Relaxed surfaces of PtCuBe2 (P4/mmm)

Miller indices refer to the conventional cell with roughly a = 3.9 Å, c = 2.8 Å. A slab's termination, or an adsorbate's site, needn't be the most stable one. Unless it was free, the lattice is the bulk crystal's, which may come from another functional.

A (100) slab (8 Be, 4 Cu and 4 Pt atoms), relaxed in r2SCAN with the first 8 atoms held:
16
Lattice="2.7336 0 0 0 3.9394 0 0 0 28.0079" pbc="T T F"
Pt 0 0 11.049
Be 1.367 1.97 11.049
Be 1.367 0 13.019
Cu 0 1.97 13.019
Pt 0 0 14.989
Be 1.367 1.97 14.989
Be 1.367 0 16.958
Cu 0 1.97 16.958
Be 1.367 1.97 7.024
Pt 0 0 7.233
Be 1.367 0 9.08
Cu 0 1.97 9.104
Pt 0 0 18.884
Be 1.367 1.97 19.012
Be 1.367 0 20.848
Cu 0 1.97 20.889

A (111) slab (14 Be, 7 Cu and 7 Pt atoms), relaxed in r2SCAN:
28
Lattice="4.7949 0 0 1.5584 4.5346 0 0 0 25.9264" pbc="T T F"
Be 4.26 1.224 7.115
Be 2.542 3.63 7.115
Cu 1.8 1.285 7.177
Pt 4.982 3.556 7.19
Be 2.574 0.078 9.032
Be 0.91 2.409 9.032
Cu 0.183 0.131 9.107
Pt 3.303 2.358 9.111
Pt 1.701 1.214 11.022
Be 4.104 1.237 11.025
Be 2.503 3.479 11.025
Cu 4.899 3.497 11.015
Pt 0.12 0.085 12.963
Be 2.517 0.085 12.963
Be 0.899 2.353 12.963
Cu 3.296 2.353 12.963
Cu 1.694 1.209 14.912
Be 4.089 1.226 14.901
Be 2.489 3.469 14.901
Pt 4.891 3.491 14.905
Cu 0.056 0.04 16.82
Pt 3.289 2.348 16.816
Be 2.46 0.093 16.895
Be 0.887 2.296 16.895
Pt 1.611 1.15 18.736
Cu 4.793 3.421 18.749
Be 4.05 1.075 18.812
Be 2.333 3.481 18.812

A (110) slab (24 Be, 12 Cu and 12 Pt atoms), relaxed in r2SCAN:
48
Lattice="5.4672 0 0 0 5.5711 0 0 0 30.9334" pbc="T T F"
Be 1.367 1.352 7.48
Be 1.367 4.219 7.48
Cu 2.811 0 8.5
Cu 5.39 0 8.5
Pt 2.76 2.786 8.516
Pt 5.441 2.786 8.516
Be 1.367 1.425 9.856
Be 4.1 1.399 9.92
Be 1.367 4.146 9.856
Be 4.1 4.172 9.92
Pt 0.009 0 11.259
Pt 2.724 0 11.259
Cu 2.737 2.786 11.325
Cu 5.464 2.786 11.325
Be 1.367 1.377 12.694
Be 4.1 1.351 12.691
Be 1.367 4.194 12.694
Be 4.1 4.22 12.691
Cu 0.007 0 14.078
Cu 2.727 0 14.078
Pt 2.736 2.786 14.062
Pt 5.465 2.786 14.062
Be 1.367 1.404 15.471
Be 4.1 1.382 15.462
Be 1.367 4.168 15.471
Be 4.1 4.189 15.462
Pt 0.002 0 16.871
Pt 2.731 0 16.871
Cu 2.74 2.786 16.856
Cu 5.461 2.786 16.856
Be 1.367 1.434 18.242
Be 4.1 1.408 18.24
Be 1.367 4.137 18.242
Be 4.1 4.163 18.24
Cu 0.003 0 19.609
Cu 2.731 0 19.609
Pt 2.743 2.786 19.674
Pt 5.458 2.786 19.674
Be 1.367 1.386 21.013
Be 1.367 4.185 21.013
Be 4.1 1.36 21.078
Be 4.1 4.211 21.078
Pt 0.026 0 22.418
Pt 2.707 0 22.418
Cu 0.077 2.786 22.433
Cu 2.656 2.786 22.433
Be 4.1 1.434 23.454
Be 4.1 4.137 23.454

A (001) slab (24 Be, 12 Cu and 12 Pt atoms), relaxed in r2SCAN:
48
Lattice="5.5711 0 0 0 5.5711 0 0 0 30.6216" pbc="T T F"
Be 4.178 1.393 7.403
Be 4.178 4.178 7.403
Cu 2.651 0 8.449
Pt 5.535 0 8.415
Cu 0.134 2.786 8.449
Pt 2.822 2.786 8.415
Be 1.393 1.393 9.827
Be 4.178 1.393 9.753
Be 1.393 4.178 9.827
Be 4.178 4.178 9.753
Cu 2.789 0 11.177
Pt 5.561 0 11.217
Pt 2.796 2.786 11.217
Cu 5.568 2.786 11.177
Be 1.393 1.393 12.549
Be 1.393 4.178 12.549
Be 4.178 1.393 12.571
Be 4.178 4.178 12.571
Cu 2.781 0 13.931
Pt 5.569 0 13.948
Cu 0.005 2.786 13.931
Pt 2.787 2.786 13.948
Be 1.393 1.393 15.312
Be 4.178 1.393 15.309
Be 1.393 4.178 15.312
Be 4.178 4.178 15.309
Pt 0.002 0 16.674
Cu 2.79 0 16.69
Pt 2.784 2.786 16.674
Cu 5.566 2.786 16.69
Be 1.393 1.393 18.051
Be 4.178 1.393 18.073
Be 1.393 4.178 18.051
Be 4.178 4.178 18.073
Pt 0.01 0 19.405
Cu 2.782 0 19.445
Cu 0.003 2.786 19.445
Pt 2.775 2.786 19.405
Be 4.178 1.393 20.794
Be 4.178 4.178 20.794
Be 1.393 1.393 20.868
Be 1.393 4.178 20.868
Pt 0.036 0 22.207
Cu 2.92 0 22.173
Pt 2.75 2.786 22.207
Cu 5.437 2.786 22.173
Be 1.393 1.393 23.219
Be 1.393 4.178 23.219

A (100) slab (32 Be, 16 Cu and 16 Pt atoms), relaxed in r2SCAN:
64
Lattice="2.7336 0 0 0 15.7576 0 0 0 29.9776" pbc="T T F"
Be 1.367 0.472 7.248
Cu 0 2.222 7.216
Cu 0 5.949 7.337
Be 1.367 4.116 7.372
Be 1.367 9.79 8.875
Be 1.367 13.629 8.855
Pt 0 15.593 8.958
Be 1.367 1.915 9.119
Pt 0 7.896 9.143
Pt 0 11.709 9.061
Be 1.367 5.918 9.178
Pt 0 3.892 9.348
Be 1.367 11.816 10.887
Cu 0 13.805 10.941
Be 1.367 7.792 11.024
Cu 0 9.792 11.015
Be 1.367 15.749 10.969
Cu 0 1.901 11.105
Cu 0 5.85 11.172
Be 1.367 3.88 11.275
Pt 0 11.809 12.816
Be 1.367 13.772 12.921
Pt 0 7.898 13
Be 1.367 9.856 13.026
Pt 0 15.732 12.969
Be 1.367 1.968 13.072
Be 1.367 5.927 13.138
Pt 0 3.961 13.218
Be 1.367 11.792 14.791
Cu 0 13.79 14.869
Cu 0 1.949 15.023
Be 1.367 7.874 15.008
Cu 0 9.828 14.955
Be 1.367 15.753 14.97
Cu 0 5.911 15.109
Be 1.367 3.913 15.187
Pt 0 11.84 16.76
Be 1.367 13.806 16.839
Be 1.367 9.847 16.905
Pt 0 0.019 16.977
Be 1.367 1.977 16.952
Pt 0 7.853 17.009
Be 1.367 5.893 17.057
Pt 0 3.93 17.161
Be 1.367 11.759 18.703
Cu 0 13.728 18.805
Cu 0 9.779 18.872
Cu 0 1.914 18.962
Cu 0 5.926 19.037
Be 1.367 7.87 19.009
Be 1.367 15.67 18.953
Be 1.367 3.937 19.091
Pt 0 11.771 20.629
Pt 0 0.017 20.834
Be 1.367 13.796 20.8
Pt 0 3.83 20.916
Be 1.367 9.794 20.859
Pt 0 7.714 21.019
Be 1.367 1.912 21.103
Be 1.367 5.75 21.122
Be 1.367 11.995 22.605
Cu 0 13.828 22.64
Be 1.367 8.35 22.729
Cu 0 10.101 22.762
